Relaxed crystal structures

MgBe3Te4 (Pmn21), relaxed in HSEsol:
{"group": "Pmn2_1", "cell": {"a": 8.199, "b": 7.078, "c": 6.728}, "sites": [["Mg", "2a", 0, 0.837, 0], ["Be", "2a", 0, 0.1788, 0.4988], ["Be", "4b", 0.2513, 0.3368, -0.0011], ["Te", "2a", 0, 0.8429, 0.4088], ["Te", "2a", 0, 0.2019, 0.8614], ["Te", "4b", 0.2299, 0.347, 0.3614]]}

MgBe3Te4 (Pm), relaxed in r2SCAN+rVV10:
{"group": "Pm", "cell": {"a": 7.147, "b": 12.398, "c": 6.755, "beta": 89.99}, "sites": [["Mg", "1a", 0.3333, 0, 0], ["Mg", "1b", 0.8406, 0.5, 0.0027], ["Mg", "1a", 0.6771, 0, 0.5003], ["Be", "2c", 0.3418, 0.3349, 0.003], ["Be", "2c", 0.845, 0.1728, 0.0048], ["Be", "2c", 0.6694, 0.3361, 0.5044], ["Be", "2c", 0.1661, 0.1783, 0.5044], ["Be", "1b", 0.1836, 0.5, 0.5041], ["Te", "1a", 0.301, 0, 0.407], ["Te", "2c", 0.344, 0.3358, 0.3719], ["Te", "2c", 0.8489, 0.1858, 0.3674], ["Te", "1b", 0.843, 0.5, 0.4126], ["Te", "1a", 0.7089, 0, 0.907], ["Te", "2c", 0.657, 0.3186, 0.8679], ["Te", "2c", 0.1596, 0.1856, 0.8685], ["Te", "1b", 0.2061, 0.5, 0.8699]]}

MgBe3Se4 (Pmn21), relaxed in r2SCAN+rVV10:
{"group": "Pmn2_1", "cell": {"a": 7.574, "b": 6.534, "c": 6.19}, "sites": [["Mg", "2a", 0, 0.837, 0], ["Be", "2a", 0, 0.1798, 0.5014], ["Be", "4b", 0.251, 0.3375, 0.0013], ["Se", "2a", 0, 0.8431, 0.4111], ["Se", "2a", 0, 0.2026, 0.8642], ["Se", "4b", 0.2295, 0.3471, 0.3638]]}

MgBe3Te4 (P21), relaxed in r2SCAN+rVV10:
{"group": "P2_1", "cell": {"a": 7.147, "b": 6.751, "c": 8.283, "beta": 89.97}, "sites": [["Mg", "2a", 0.0908, 0, 0.87], ["Be", "2a", 0.0852, 0.0011, 0.3829], ["Be", "2a", 0.574, 0.0019, 0.1343], ["Be", "2a", 0.5851, -0.001, 0.6176], ["Te", "2a", 0.0963, 0.4059, 0.8527], ["Te", "2a", 0.0971, 0.3646, 0.3958], ["Te", "2a", 0.5456, 0.3655, 0.1255], ["Te", "2a", 0.5909, 0.3692, 0.6219]]}

MgBe3Te4 (Pmn21), relaxed in r2SCAN+rVV10:
{"group": "Pmn2_1", "cell": {"a": 4.095, "b": 16.586, "c": 5.877}, "sites": [["Mg", "2a", 0, 0.811, 0.992], ["Be", "2a", 0, 0.0616, 0.9958], ["Be", "2a", 0, 0.3221, -0.0036], ["Be", "2a", 0, 0.5567, 0.992], ["Te", "2a", 0, 0.9489, 0.7271], ["Te", "2a", 0, 0.1918, 0.7978], ["Te", "2a", 0, 0.4384, 0.735], ["Te", "2a", 0, 0.6723, 0.7322]]}

MgBe3Te4 (C2), relaxed in r2SCAN+rVV10:
{"group": "C2", "cell": {"a": 13.047, "b": 5.887, "c": 11.639, "beta": 116.74}, "sites": [["Mg", "4c", 0.1283, 0, 0.1925], ["Be", "4c", 0.8711, 0.4992, 0.0644], ["Be", "4c", 0.8787, 0.0027, 0.3182], ["Be", "4c", 0.1222, 0.5071, 0.44], ["Te", "2a", 0, 0.2968, 0], ["Te", "4c", 0.2613, 0.7247, 0.1219], ["Te", "4c", 0.9878, 0.7312, 0.2551], ["Te", "4c", 0.2599, 0.2824, 0.3929], ["Te", "2b", 0, 0.2565, 0.5]]}
